Relaxed point defects in Ca2CuAlO4 (P4/mmm)

Each is one defect in a periodic cell, named by the atoms that it adds and removes. Nearby atoms may have rearranged, and its site needn't be the most stable one. Unless it was free, the lattice is the bulk crystal's, which may come from another functional.

Cu in place of one O atom (Al8Ca16Cu9O31, charge -1), loosely relaxed in r2SCAN:
64
Lattice="-7.2474 -7.2474 0 7.2474 -7.2474 0 0 -7.2474 7.6782" pbc="T T T"
Cu 1.814 -11.555 0.026
Cu -5.434 -9.052 0.04
Cu -1.827 -9.059 0.04
Cu 1.814 -9.072 0.026
Cu 5.449 -9.062 0.036
Cu -1.742 -5.441 0.023
Cu 5.345 -5.43 0.015
Cu -5.427 -6.565 0.068
O -1.908 -12.673 1.817
O -1.818 -9.061 1.841
O 5.451 -9.062 1.837
O -1.676 -5.447 1.825
O 1.812 -5.427 1.766
O -5.437 -9.332 1.872
O 1.823 -8.792 1.858
Ca -0.043 -14.586 2.189
Ca -3.708 -10.928 2.247
Ca -0.069 -10.801 2.176
Ca 3.674 -10.79 2.178
Ca -3.57 -7.337 2.193
Ca 0.074 -7.18 2.241
Ca 3.546 -7.175 2.238
Ca 0.081 -3.694 2.251
O 1.849 -14.472 3.687
O 0.031 -12.723 3.706
O 3.594 -12.649 3.691
O 1.776 -10.894 3.671
Al -1.8 -12.685 3.822
Al 5.424 -12.685 3.837
Al -1.808 -9.059 3.833
Al 1.813 -9.055 3.816
Al 5.433 -9.059 3.813
O -0.006 -16.275 3.882
Al 1.812 -16.308 3.877
O -1.842 -14.494 3.864
O -3.622 -12.649 3.915
O -1.77 -10.874 3.869
O 5.459 -10.872 3.863
O -3.618 -9.097 3.882
O 3.625 -9.09 3.863
O 0 -9.028 3.862
O -1.849 -7.248 3.882
O 0.001 -5.465 3.943
Al 1.815 -12.683 3.983
O -5.469 -10.877 4.023
O 1.844 -7.238 3.974
Al -5.433 -12.681 4.119
Ca -0.067 -18.076 5.532
Ca -3.585 -14.538 5.53
Ca -0.022 -14.51 5.5
Ca 3.633 -14.519 5.503
Ca -3.546 -10.852 5.532
Ca 0.008 -10.842 5.489
Ca 3.63 -10.842 5.491
Ca -0.021 -7.295 5.527
O 1.814 -12.676 5.826
O -1.831 -16.308 5.92
O 1.801 -16.062 5.87
O -1.697 -12.676 5.892
O 5.285 -12.663 5.887
O 1.807 -9.253 5.875
O -1.795 -9.075 5.916
O -5.418 -12.721 5.963
Cu 1.814 -12.674 7.646

Cu in place of one O atom (Al8Ca16Cu9O31, charge +2, atomic moments summing to 0.8 μB), loosely relaxed in r2SCAN:
64
Lattice="-7.2474 -7.2474 0 7.2474 -7.2474 0 0 -7.2474 7.6782" pbc="T T T"
Cu -1.86 -9.066 0.023
Cu 5.387 -9.051 0.024
Cu -1.929 -12.683 0.14
Cu -5.448 -9.06 0.059
Cu 1.8 -9.061 0.059
Cu 0.899 -12.681 0.478
O 5.385 -9.08 1.822
O -1.863 -9.034 1.821
O -1.562 -5.435 1.755
O 1.88 -5.433 1.827
O -5.459 -9.065 1.859
O 1.787 -9.054 1.86
O -2.121 -12.684 1.956
Ca -0.098 -14.741 2.217
Ca -3.646 -10.84 2.216
Ca 3.656 -10.755 2.175
Ca -0.102 -10.623 2.218
Ca -3.593 -7.362 2.177
Ca 3.598 -7.277 2.216
Ca -0.011 -7.244 2.234
Ca -0.012 -3.626 2.234
O 0.85 -12.681 2.294
O 3.576 -12.682 3.552
Al -1.835 -5.435 3.692
Al 1.797 -5.435 3.725
O -0.037 -16.389 3.906
Al -1.833 -16.335 3.938
Al 1.768 -16.314 3.904
O -1.72 -14.461 3.887
O 1.661 -14.472 3.937
Al 1.842 -12.682 3.856
O -5.436 -10.892 3.908
O -1.72 -10.904 3.887
O 1.661 -10.891 3.936
O 5.372 -10.901 3.859
O -3.652 -9.052 3.874
O 3.596 -9.065 3.873
Al -1.833 -9.031 3.94
O -0.037 -8.975 3.907
Al 1.768 -9.048 3.905
O -1.876 -7.217 3.86
O 1.811 -7.223 3.908
O -0.008 -5.434 3.905
Al -1.987 -12.682 3.955
O -3.715 -12.683 4.241
Ca -0.072 -18.199 5.534
Ca -3.675 -14.659 5.534
Ca 3.614 -14.441 5.514
Ca 3.618 -10.921 5.513
Ca -3.673 -10.707 5.535
Ca -0.07 -7.164 5.534
Ca 0.009 -14.634 5.63
Ca 0.006 -10.729 5.629
O -1.341 -12.683 5.78
O 1.832 -12.679 5.848
O -1.868 -16.329 5.905
O 1.809 -16.31 5.941
O 1.81 -9.059 5.941
O -1.87 -9.033 5.905
O 5.272 -12.683 5.999
O -5.836 -12.681 6.416
Cu -4.176 -12.687 7.409
Cu -1.816 -12.682 7.6
Cu 1.829 -12.68 7.677

Cu in place of one O atom (Al8Ca16Cu9O31, charge +4, atomic moments summing to 1 μB), loosely relaxed in r2SCAN:
64
Lattice="-7.2474 -7.2474 0 7.2474 -7.2474 0 0 -7.2474 7.6782" pbc="T T T"
Cu 1.882 -9.106 0.027
Cu 5.423 -9.069 0.036
Cu -5.365 -9.01 0.027
Cu -1.825 -9.047 0.036
Cu -2.068 -5.438 0.35
Cu 0.836 -12.682 0.599
O -2.119 -12.681 1.721
O 1.769 -5.433 1.719
O -5.404 -9.08 1.825
O -1.805 -9.077 1.843
O 1.843 -9.036 1.825
O 5.442 -9.04 1.843
O -1.532 -5.435 1.982
Ca -3.733 -10.813 2.078
Ca 3.516 -7.303 2.079
Ca 0.021 -14.822 2.215
Ca 0.022 -10.542 2.215
Ca 3.678 -10.734 2.289
Ca -3.57 -7.383 2.289
Ca -0.031 -7.253 2.266
Ca -0.03 -3.618 2.266
O 0.76 -12.682 2.405
Al -1.968 -12.682 3.485
Al 1.79 -5.435 3.598
O 3.584 -12.682 3.667
O -3.574 -9.16 3.828
O 3.673 -8.958 3.828
O 0.022 -16.373 3.911
Al 1.837 -16.357 3.925
Al -1.769 -16.278 3.921
O 1.799 -14.52 3.926
O -3.67 -12.681 3.853
Al 1.832 -12.682 3.915
Al 5.423 -12.682 3.895
O -5.428 -10.918 3.879
O 5.394 -10.852 3.909
O 1.799 -10.845 3.926
Al -1.769 -9.086 3.921
O 0.022 -8.991 3.911
Al 1.837 -9.008 3.924
O -1.855 -7.265 3.909
O 1.819 -7.199 3.878
O -1.532 -14.314 3.966
O -1.533 -11.05 3.966
O 0.02 -5.435 3.981
Ca -3.575 -14.572 5.413
Ca -3.575 -10.792 5.416
Ca -0.01 -18.154 5.517
Ca 3.679 -14.559 5.519
Ca 3.679 -10.806 5.518
Ca -0.009 -7.21 5.517
Ca 0.098 -14.713 5.628
Ca 0.098 -10.651 5.628
O 1.361 -12.682 5.78
O 1.88 -16.362 5.912
O -1.832 -16.261 5.911
O 5.247 -12.682 5.873
O -1.831 -9.104 5.911
O 1.881 -9.002 5.912
O -2.705 -12.683 6.411
O -5.963 -12.682 6.549
Cu -4.315 -12.683 7.341
Cu 1.601 -12.683 7.591
Cu 5.425 -12.68 7.647

Cu in place of one O atom (Al8Ca16Cu9O31, charge -2, atomic moments summing to 0.4 μB), loosely relaxed in r2SCAN:
64
Lattice="-7.2474 -7.2474 0 7.2474 -7.2474 0 0 -7.2474 7.6782" pbc="T T T"
Cu -1.822 -9.059 0.038
Cu 1.813 -9.083 0.028
Cu 5.444 -9.059 0.036
Cu -5.434 -9.039 0.038
Cu -1.733 -5.442 0.023
Cu 5.352 -5.433 0.014
Cu 1.806 -11.562 0.051
Cu -5.433 -6.553 0.077
O -1.943 -12.674 1.829
O -1.819 -9.061 1.847
O 5.444 -9.06 1.843
O -1.647 -5.446 1.836
O 1.809 -5.426 1.771
O -5.435 -9.329 1.875
O 1.824 -8.793 1.865
Ca -0.052 -14.584 2.174
Ca -3.701 -10.926 2.247
Ca -0.075 -10.801 2.161
Ca 3.683 -10.792 2.164
Ca -3.561 -7.334 2.178
Ca 0.073 -7.183 2.244
Ca 3.551 -7.176 2.241
Ca 0.076 -3.689 2.253
O 1.85 -14.472 3.679
O 0.031 -12.722 3.694
O 3.594 -12.646 3.681
O 1.775 -10.895 3.669
Al -1.801 -12.684 3.82
Al 5.425 -12.684 3.836
Al -1.81 -9.06 3.841
Al 1.812 -9.058 3.823
Al 5.434 -9.059 3.824
O -0.004 -16.275 3.882
Al 1.812 -16.307 3.873
O -1.843 -14.494 3.869
O -3.622 -12.649 3.912
O -1.771 -10.874 3.872
O 5.463 -10.871 3.867
O -3.619 -9.098 3.886
O 3.625 -9.091 3.867
O -0.001 -9.027 3.866
O -1.85 -7.248 3.883
O 0 -5.467 3.943
Al 1.815 -12.684 3.974
O -5.469 -10.876 4.011
O 1.845 -7.242 3.971
Al -5.433 -12.683 4.104
Ca -0.02 -14.514 5.497
Ca 3.631 -14.521 5.501
Ca 0.001 -10.836 5.492
Ca 3.635 -10.842 5.493
Ca -0.014 -7.277 5.55
Ca -0.052 -18.097 5.556
Ca -3.593 -14.513 5.551
Ca -3.565 -10.874 5.556
O 1.81 -12.674 5.819
O -1.827 -16.306 5.911
O 1.802 -16.066 5.865
O -5.405 -12.717 5.929
O -1.675 -12.679 5.881
O 5.269 -12.67 5.875
O 1.808 -9.263 5.868
O -1.802 -9.071 5.909
Cu 1.812 -12.673 7.645

Cu in place of one Al atom (Al7Ca16Cu9O32, charge -2), loosely relaxed in r2SCAN:
64
Lattice="-7.2474 -7.2474 0 7.2474 -7.2474 0 0 -7.2474 7.6782" pbc="T T T"
Cu 1.816 -5.436 0.131
O 1.795 -12.684 1.617
O -1.869 -12.684 1.793
O -5.429 -9.113 1.79
O -1.804 -9.064 1.798
O 5.437 -9.063 1.797
O 1.818 -9.024 1.791
O -1.78 -5.441 1.794
O 1.827 -5.439 1.904
Ca 0.05 -14.445 2.222
Ca -3.618 -10.872 2.197
Ca 0.047 -10.923 2.227
Ca 3.566 -10.923 2.229
Ca -0.005 -7.263 2.199
Ca 3.626 -7.252 2.197
Ca -3.679 -7.202 2.227
Ca -0.007 -3.618 2.197
O -0.006 -16.32 3.834
O 1.815 -14.598 3.831
O -1.826 -14.502 3.834
Al -1.853 -12.685 3.839
O -0.093 -12.691 3.828
Cu 1.811 -12.687 3.844
O 3.716 -12.684 3.845
O -5.439 -10.881 3.84
O -1.82 -10.868 3.84
O 5.449 -10.867 3.836
O 1.81 -10.776 3.838
Al -5.436 -9.108 3.833
O -3.617 -9.08 3.836
Al -1.811 -9.062 3.839
O 3.63 -9.051 3.839
Al 5.436 -9.061 3.829
O -0.006 -9.044 3.839
Al 1.812 -9.019 3.843
O -1.806 -7.255 3.836
O 1.816 -7.246 3.836
Al -1.771 -5.437 3.829
O 0.003 -5.442 3.824
Al 1.812 -5.44 3.838
O -3.627 -12.682 3.85
Ca 0.05 -14.457 5.445
Ca 0.052 -10.921 5.444
Ca 3.58 -10.927 5.449
Ca -0.009 -18.116 5.475
Ca -3.614 -14.507 5.476
Ca 3.575 -14.447 5.451
Ca -3.615 -10.865 5.477
Ca -0.007 -7.252 5.476
O -5.452 -12.685 5.771
O -1.814 -16.305 5.879
O 1.808 -16.346 5.878
O -1.841 -12.69 5.879
O 5.493 -12.682 5.88
O -1.824 -9.059 5.879
O 1.809 -9.017 5.879
O 1.828 -12.685 6.057
Cu -5.442 -12.686 7.545
Cu -1.812 -16.309 7.677
Cu 1.813 -16.309 7.674
Cu -1.811 -12.688 7.675
Cu 5.436 -12.685 7.676
Cu -1.816 -9.061 7.677
Cu 1.813 -9.063 7.674

Al in place of one O atom (Al9Ca16Cu8O31, charge +1), loosely relaxed in r2SCAN:
64
Lattice="-7.2474 -7.2474 0 7.2474 -7.2474 0 0 -7.2474 7.6782" pbc="T T T"
Cu 1.868 -9.089 0.017
Cu -5.382 -9.025 0.021
Cu -1.76 -9.033 0.032
Cu -1.769 -1.838 0.032
Cu -1.674 -5.434 0.054
Cu -0.313 -12.671 0.472
O -1.97 -12.689 1.679
O -5.387 -9.117 1.815
O 5.508 -9.113 1.831
O -1.727 -9.002 1.83
O 1.862 -8.999 1.81
O 1.8 -5.437 1.796
O -1.539 -5.435 1.868
Ca 0.074 -14.744 2.241
Ca -3.669 -10.878 2.232
Ca 3.741 -10.781 2.205
Ca 0.084 -10.618 2.239
Ca -3.504 -7.334 2.201
Ca 3.574 -7.247 2.237
Ca 0.069 -7.172 2.269
Ca 0.065 -3.699 2.267
O 0.107 -12.678 3.484
O 3.573 -12.684 3.536
Al -1.726 -12.683 3.641
O -1.708 -14.486 3.811
O 1.846 -14.507 3.832
O -3.54 -12.684 3.82
O -1.711 -10.88 3.805
O 1.852 -10.857 3.832
O 0.044 -16.358 3.897
Al -1.768 -16.309 3.866
Al 1.86 -16.339 3.936
Al 5.406 -12.684 3.868
O -5.39 -10.896 3.915
O 5.429 -10.872 3.902
O -3.576 -9.105 3.866
Al -1.769 -9.058 3.857
O 0.044 -9.015 3.902
O 3.671 -9.01 3.878
O -1.811 -7.247 3.898
O 1.852 -7.223 3.923
Al -5.375 -12.683 4.009
Al 1.842 -12.683 3.999
Al 1.861 -9.025 3.958
O 0.02 -5.431 4.104
Ca -0.011 -18.068 5.546
Ca 3.633 -14.586 5.485
Ca 0.007 -14.498 5.512
Ca -3.444 -14.433 5.491
Ca -3.446 -10.922 5.486
Ca 0.002 -10.871 5.516
Ca 3.636 -10.789 5.492
Ca -0.022 -7.292 5.542
O 1.742 -12.683 5.847
O 5.001 -12.691 5.819
O -1.771 -16.258 5.91
O 1.834 -16.278 5.901
O -5.112 -12.676 5.922
O -1.63 -12.684 5.907
O -1.778 -9.106 5.909
O 1.829 -9.101 5.908
Al -5.29 -12.685 7.643
Cu 4.727 -12.699 7.596
Cu 1.903 -12.685 7.668

Al in place of one O atom (Al9Ca16Cu8O31, charge +3), loosely relaxed in r2SCAN:
64
Lattice="-7.2474 -7.2474 0 7.2474 -7.2474 0 0 -7.2474 7.6782" pbc="T T T"
Cu -2.022 -5.435 0.049
Cu 1.85 -5.435 0.079
O -0.44 -12.684 1.619
O -5.575 -9.209 1.73
O 1.673 -8.908 1.729
O 5.335 -9.204 1.775
O -1.909 -8.913 1.776
O -1.769 -5.434 1.847
O 1.68 -5.434 1.84
Al 1.326 -12.682 1.903
Ca -0.231 -14.964 2.008
Ca -0.226 -10.402 2.007
Ca 3.772 -10.919 2.189
Ca -3.754 -10.782 2.211
Ca 3.494 -7.339 2.211
Ca -3.473 -7.197 2.187
Ca -0.018 -7.136 2.218
Ca -0.017 -3.733 2.218
O 1.614 -14.054 3.088
O 1.615 -11.312 3.089
O -3.575 -12.683 3.568
Al 1.763 -16.278 3.786
O -1.869 -14.496 3.757
Al -5.396 -12.681 3.821
O -1.868 -10.868 3.756
O 3.536 -9.24 3.798
Al 1.764 -9.085 3.791
O -3.711 -8.877 3.795
O -0.02 -16.244 3.881
O 3.613 -12.682 3.938
Al 5.453 -12.682 3.924
O 5.487 -10.879 3.931
O -5.423 -10.832 3.865
O -0.019 -9.12 3.88
Al 5.373 -9.086 3.914
Al -1.874 -9.031 3.912
O 1.824 -7.283 3.867
O -1.76 -7.238 3.931
O 0.023 -5.434 3.905
Al -1.81 -12.682 4.11
Al 1.773 -12.682 4.298
O -0.027 -12.683 4.57
Ca 0.075 -18.149 5.463
Ca -3.701 -14.536 5.463
Ca -3.703 -10.828 5.46
Ca 0.071 -7.213 5.464
Ca -0.179 -14.633 5.648
Ca 3.785 -14.469 5.635
Ca 3.783 -10.895 5.636
Ca -0.18 -10.733 5.647
O -5.332 -12.681 5.749
O 1.795 -16.023 5.78
O 1.794 -9.341 5.781
O -1.93 -16.248 5.872
O -2.239 -12.682 5.943
O -1.931 -9.118 5.872
O 2.181 -12.683 6.015
O 5.455 -12.68 5.986
Cu -4.981 -12.684 7.542
Cu 1.781 -16.152 7.602
Cu 1.782 -9.213 7.602
Cu -1.213 -19.931 7.665
Cu 5.294 -16.394 7.663
Cu -1.952 -16.215 7.664

Al in place of one O atom (Al9Ca16Cu8O31, charge +5), loosely relaxed in r2SCAN:
64
Lattice="-7.2474 -7.2474 0 7.2474 -7.2474 0 0 -7.2474 7.6782" pbc="T T T"
Cu 5.355 -9.045 0.031
Cu -1.77 -5.449 0.046
Cu 1.903 -9.05 0.127
Cu 1.824 -5.421 0.065
O 1.247 -13.429 1.534
O -5.219 -9.333 1.539
O -1.444 -12.085 1.597
O -1.916 -8.879 1.73
Ca 0.23 -15.385 1.76
O 5.411 -9.07 1.833
O -1.785 -5.346 1.83
Ca -0.129 -10.221 1.921
O 1.931 -9.131 1.946
O 1.834 -5.517 1.852
Ca 3.816 -10.774 2.126
Ca -3.58 -10.819 2.239
Ca -3.694 -7.321 2.215
Ca 3.59 -7.205 2.171
Ca 0.119 -3.814 2.247
Ca -0.081 -7.08 2.253
Al -0.125 -12.862 2.433
O -1.096 -13.954 3.45
O 0.676 -11.784 3.548
O 3.523 -12.422 3.724
O 0.055 -16.352 3.822
Al -1.75 -16.328 3.836
O -3.588 -12.861 3.85
Al 5.39 -12.632 3.847
O -0.004 -9.032 3.828
O 3.694 -8.892 3.829
Al -5.412 -12.662 3.933
O -5.35 -10.863 3.889
O 5.447 -10.838 3.901
O -3.636 -9.013 3.945
Al 1.831 -8.895 3.853
O -1.89 -7.188 3.856
O -0.011 -5.391 3.912
O 1.786 -14.492 3.989
O -1.857 -10.854 4.01
Al -1.842 -9.01 3.97
O 1.736 -7.188 3.996
Al 1.842 -16.315 4.124
Al 1.933 -12.786 4.21
Al -1.954 -12.576 4.209
Ca 0.029 -18.139 5.502
Ca -0.11 -7.163 5.483
Ca 0.021 -14.575 5.631
Ca -3.745 -14.517 5.617
Ca 3.732 -14.516 5.633
Ca -3.709 -10.79 5.635
Ca -0.027 -10.753 5.572
Ca 3.822 -10.799 5.574
O 1.895 -9.42 5.634
O -1.801 -16.065 5.779
O 5.292 -12.711 5.824
O -1.658 -12.809 5.924
O 1.763 -12.592 5.944
O -5.324 -12.534 5.875
O -1.784 -8.958 5.936
O 1.783 -16.327 6.015
Cu 1.993 -9.35 7.441
Cu -1.689 -19.713 7.557
Cu -1.89 -16.095 7.601
Cu -5.667 -12.908 7.557

Al in place of one O atom (Al9Ca16Cu8O31, charge -1), loosely relaxed in r2SCAN:
64
Lattice="-7.2474 -7.2474 0 7.2474 -7.2474 0 0 -7.2474 7.6782" pbc="T T T"
Cu -5.385 -9.104 0.031
Cu -1.769 -9.006 0.038
Cu 1.861 -9.012 0.031
Al -5.208 -5.436 0.007
Cu -1.765 -1.865 0.038
Cu -1.685 -5.436 0.096
Cu -0.19 -12.685 0.306
O -2.08 -12.681 1.717
O -5.426 -9.228 1.849
O 5.536 -9.159 1.844
O -1.714 -8.961 1.844
O 1.821 -8.885 1.85
O 1.78 -5.437 1.76
O -1.517 -5.435 1.919
Ca 0.075 -14.741 2.169
Ca -3.722 -10.916 2.223
Ca 3.753 -10.8 2.185
Ca 0.074 -10.626 2.165
Ca -3.492 -7.32 2.19
Ca 3.527 -7.201 2.224
Ca 0.078 -7.163 2.292
Ca 0.081 -3.709 2.288
O 0.094 -12.681 3.448
O 3.585 -12.681 3.539
Al -1.744 -12.684 3.569
Al -1.769 -16.302 3.834
O -1.718 -14.479 3.791
O 1.855 -14.502 3.755
O -3.555 -12.683 3.838
O -1.719 -10.887 3.789
O 1.855 -10.865 3.753
Al -1.769 -9.062 3.838
O 0.041 -16.338 3.906
Al 1.838 -12.683 3.945
Al 5.413 -12.683 3.93
O 5.439 -10.867 3.934
Al -5.39 -9.089 3.906
O -3.578 -9.108 3.858
O 0.041 -9.031 3.904
Al 1.857 -9.03 3.906
O 3.669 -9.013 3.853
O -1.808 -7.25 3.938
O -5.404 -10.901 3.964
O 1.844 -7.219 3.968
Al -5.375 -12.683 4.135
O 0.022 -5.434 4.202
Ca 3.616 -14.584 5.493
Ca 0 -14.479 5.484
Ca -3.432 -14.441 5.517
Ca -3.432 -10.925 5.52
Ca 0.003 -10.889 5.485
Ca 3.616 -10.778 5.495
Ca 0.016 -18.01 5.606
Ca 0.014 -7.357 5.603
O 1.719 -12.686 5.79
O 4.928 -12.68 5.822
O -1.78 -16.226 5.909
O 1.824 -16.191 5.891
O -5.009 -12.68 5.939
O -1.619 -12.683 5.947
O 1.824 -9.178 5.89
O -1.776 -9.146 5.909
Cu 1.852 -12.684 7.625
Cu 4.828 -12.682 7.611

Al in place of one O atom (Al9Ca16Cu8O31, charge +2, atomic moments summing to 0.5 μB), loosely relaxed in r2SCAN:
64
Lattice="-7.2474 -7.2474 0 7.2474 -7.2474 0 0 -7.2474 7.6782" pbc="T T T"
Cu 1.875 -9.144 0.025
Cu -5.375 -8.978 0.027
Cu -1.764 -9.048 0.033
Cu -1.711 -5.434 0.031
Cu -1.766 -1.823 0.032
Cu -0.268 -12.68 0.671
O -1.953 -12.684 1.661
O -5.372 -9.096 1.817
O 5.512 -9.103 1.831
O -1.731 -9.014 1.831
O 1.878 -9.023 1.814
O -1.566 -5.436 1.83
O 1.804 -5.436 1.805
Ca -3.655 -10.873 2.224
Ca 3.731 -10.738 2.222
Ca -3.515 -7.379 2.221
Ca 3.592 -7.25 2.225
Ca 0.082 -14.792 2.273
Ca 0.086 -10.572 2.274
Ca 0.058 -7.175 2.258
Ca 0.055 -3.698 2.257
O 0.123 -12.681 3.414
O 3.545 -12.683 3.472
Al -1.706 -12.684 3.678
O -1.69 -14.487 3.825
O -3.529 -12.684 3.806
Al 5.384 -12.683 3.834
O -1.693 -10.879 3.822
O 0.043 -16.379 3.912
Al -1.771 -16.311 3.865
O 1.84 -14.519 3.872
Al -5.374 -12.683 3.936
O -5.388 -10.901 3.901
O 5.413 -10.874 3.884
O 1.843 -10.846 3.874
O -3.575 -9.115 3.876
Al -1.771 -9.056 3.862
O 0.043 -8.99 3.915
O 3.672 -9.002 3.881
O -1.832 -7.245 3.883
O 1.857 -7.217 3.904
Al 1.863 -16.353 3.963
Al 1.834 -12.683 4.009
Al 1.863 -9.013 3.973
O 0.013 -5.434 4.051
Ca -0.036 -18.09 5.517
Ca 3.632 -14.591 5.502
Ca 0.013 -14.525 5.538
Ca -3.449 -14.445 5.467
Ca -3.451 -10.917 5.465
Ca 0.01 -10.841 5.539
Ca 3.635 -10.778 5.506
Ca -0.04 -7.274 5.517
O 5.03 -12.685 5.788
O -1.775 -16.281 5.911
O 1.838 -16.317 5.916
O -5.144 -12.68 5.924
O -1.634 -12.683 5.892
O 1.743 -12.683 5.858
O -1.777 -9.087 5.911
O 1.838 -9.054 5.919
Al -5.364 -12.679 7.605
Cu 4.841 -12.688 7.561
Cu 1.882 -12.683 7.676

Al in place of one O atom (Al9Ca16Cu8O31, charge +4, atomic moments summing to 0.7 μB), loosely relaxed in r2SCAN:
64
Lattice="-7.2474 -7.2474 0 7.2474 -7.2474 0 0 -7.2474 7.6782" pbc="T T T"
Cu 1.783 -5.437 0.041
Cu -2.035 -5.436 0.092
O -0.24 -12.683 1.344
Al 1.453 -12.683 1.716
O -5.595 -9.247 1.781
O 5.356 -9.193 1.791
O -1.89 -8.925 1.791
O 1.653 -8.872 1.781
O 1.701 -5.434 1.821
O -1.735 -5.435 1.85
Ca -0.272 -14.894 2.042
Ca -0.272 -10.472 2.045
Ca 3.847 -10.895 2.234
Ca -3.774 -10.818 2.208
Ca 3.473 -7.299 2.208
Ca -3.398 -7.221 2.233
Ca -0.031 -7.134 2.233
Ca -0.032 -3.736 2.234
O 1.658 -14.008 2.911
O 1.658 -11.359 2.911
O -3.628 -12.682 3.644
Al -5.493 -9.069 3.699
Al 1.754 -9.047 3.701
O -1.914 -14.48 3.756
O -1.914 -10.884 3.757
O 3.519 -9.237 3.822
O -3.728 -8.878 3.821
Al -1.866 -16.317 3.931
O -0.004 -16.182 3.909
Al -5.427 -12.681 3.87
O 3.605 -12.682 3.921
O -5.453 -10.848 3.895
O -0.004 -9.181 3.909
Al -1.866 -9.047 3.931
O 1.794 -7.268 3.897
Al 5.446 -12.682 4.04
O 5.497 -10.864 3.951
O -1.75 -7.253 3.951
O 0.011 -5.434 3.954
Al -1.88 -12.682 4.178
Al 1.752 -12.683 4.18
O -0.068 -12.682 4.451
Ca 0.077 -18.092 5.511
Ca -3.731 -14.635 5.462
Ca -3.731 -10.728 5.459
Ca 0.076 -7.27 5.511
Ca 3.727 -14.478 5.646
Ca 3.726 -10.885 5.646
Ca -0.132 -14.612 5.666
Ca -0.133 -10.753 5.666
O 1.8 -16.071 5.847
O 1.798 -9.294 5.848
O -1.919 -16.23 5.88
O -5.45 -12.679 5.901
O 2.048 -12.683 5.946
O -1.92 -9.134 5.88
O -2.306 -12.682 5.996
O 5.307 -12.68 5.953
Cu -4.481 -12.681 7.446
Cu -1.231 -19.933 7.554
Cu 5.313 -16.396 7.676
Cu -1.932 -16.215 7.676
Cu 1.771 -16.152 7.66
Cu 1.77 -9.214 7.66

Al in place of one Ca atom (Al9Ca15Cu8O32, charge +1), loosely relaxed in r2SCAN:
64
Lattice="-7.2474 -7.2474 0 7.2474 -7.2474 0 0 -7.2474 7.6782" pbc="T T T"
Cu 1.861 -9.113 0.021
Cu -5.338 -5.412 0
Cu -1.841 -1.921 0.01
O -1.948 -12.439 1.721
O -6.071 -8.364 1.699
O 2.063 -12.608 1.796
O 5.367 -9.37 1.798
O -1.772 -9.109 1.765
O 1.816 -9.05 1.806
O 1.873 -5.463 1.751
O -1.842 -5.413 1.804
Ca -3.59 -10.885 2.149
Ca 0.05 -10.875 2.132
Ca 3.598 -7.289 2.123
Ca 3.647 -10.92 2.204
Ca -3.665 -7.166 2.199
Ca -0.026 -7.244 2.196
Ca -0.07 -3.616 2.187
Al 0.217 -14.674 2.896
O -1.605 -14.55 3.414
O 0.058 -12.865 3.517
Al -1.778 -12.713 3.592
O -5.409 -10.863 3.717
O -3.631 -9.062 3.723
Al 1.834 -5.443 3.75
O -3.575 -12.771 3.817
Al -1.803 -9.079 3.764
O -0.001 -9.064 3.825
Al 5.423 -9.089 3.8
Al 1.804 -9.048 3.784
O -1.81 -7.261 3.805
O 1.786 -7.243 3.815
O 0.014 -5.413 3.792
O 0.032 -16.267 3.933
Al 1.843 -12.661 3.901
Al 5.446 -12.692 3.901
O -1.755 -10.915 3.851
O 1.794 -10.863 3.867
O 3.626 -8.997 3.852
O 1.774 -14.522 3.966
O 3.633 -12.702 3.985
O 5.443 -10.876 3.983
Al 1.868 -16.361 4.1
Ca 0.041 -18.231 5.507
Ca -3.692 -14.481 5.494
Ca 3.766 -14.537 5.517
Ca -3.51 -10.999 5.481
Ca -0.01 -10.794 5.493
Ca 3.582 -10.774 5.502
Ca 0.012 -7.254 5.453
Ca -0.068 -14.442 5.705
O 1.944 -16.472 5.915
O -1.868 -16.095 5.859
O -1.741 -12.8 5.854
O 5.567 -12.813 5.877
O -5.424 -12.652 5.86
O 1.59 -12.623 5.857
O -1.849 -9.068 5.877
O 1.822 -9.061 5.921
Cu -1.814 -19.894 7.645
Cu 1.759 -12.676 7.644
Cu -1.816 -16.244 7.653
Cu -5.736 -15.978 7.662
Cu -1.795 -12.724 7.674

Al in place of one Ca atom (Al9Ca15Cu8O32, charge +2, atomic moments summing to 1 μB), loosely relaxed in r2SCAN:
64
Lattice="-7.2474 -7.2474 0 7.2474 -7.2474 0 0 -7.2474 7.6782" pbc="T T T"
Cu 1.867 -9.122 0.029
Cu -1.794 -5.468 0.016
Cu -1.841 -1.929 0.012
O -6.101 -8.264 1.648
O 2.073 -12.591 1.739
O -1.955 -12.455 1.711
O 5.362 -9.355 1.775
O -1.78 -9.104 1.755
O 1.836 -9.071 1.813
O 1.869 -5.466 1.758
O -1.854 -5.399 1.821
Ca -3.594 -10.893 2.137
Ca 0.064 -10.87 2.128
Ca 3.605 -7.305 2.129
Ca 3.644 -10.905 2.228
Ca -3.664 -7.169 2.207
Ca -0.022 -7.242 2.193
Ca -0.075 -3.626 2.203
Al 0.203 -14.668 2.905
O -1.607 -14.554 3.432
O 0.069 -12.864 3.485
Al -1.775 -12.712 3.56
O -5.408 -10.867 3.718
O -3.632 -9.066 3.727
Al -1.804 -9.081 3.711
Al 1.837 -5.446 3.718
O -3.57 -12.768 3.818
O -1.747 -10.915 3.839
O -0.002 -9.061 3.817
Al 1.807 -9.054 3.79
O -1.816 -7.266 3.807
O 1.797 -7.246 3.818
O 0.016 -5.42 3.804
Al -1.819 -16.33 3.882
O 0.041 -16.278 3.902
Al 5.441 -12.695 3.898
O 1.788 -10.873 3.874
O 3.631 -9.01 3.866
O 1.766 -14.526 3.97
Al 1.832 -12.665 3.972
O 3.621 -12.705 3.978
O 5.444 -10.876 3.979
Al 1.871 -16.367 4.12
Ca 0.003 -7.259 5.428
Ca 0.041 -18.238 5.507
Ca -3.674 -14.476 5.481
Ca 3.771 -14.543 5.518
Ca -3.499 -11 5.457
Ca -0.024 -10.799 5.491
Ca 3.576 -10.789 5.517
Ca -0.063 -14.442 5.733
O -1.841 -16.102 5.848
O 1.934 -16.471 5.925
O -1.735 -12.783 5.882
O 5.557 -12.82 5.874
O -5.408 -12.653 5.871
O 1.579 -12.628 5.869
O -1.842 -9.08 5.902
O 1.814 -9.059 5.926
Cu -1.811 -16.253 7.645
Cu -5.763 -15.942 7.644
Cu 5.432 -12.652 7.639
Cu 1.75 -12.68 7.655
Cu -5.32 -12.649 7.658
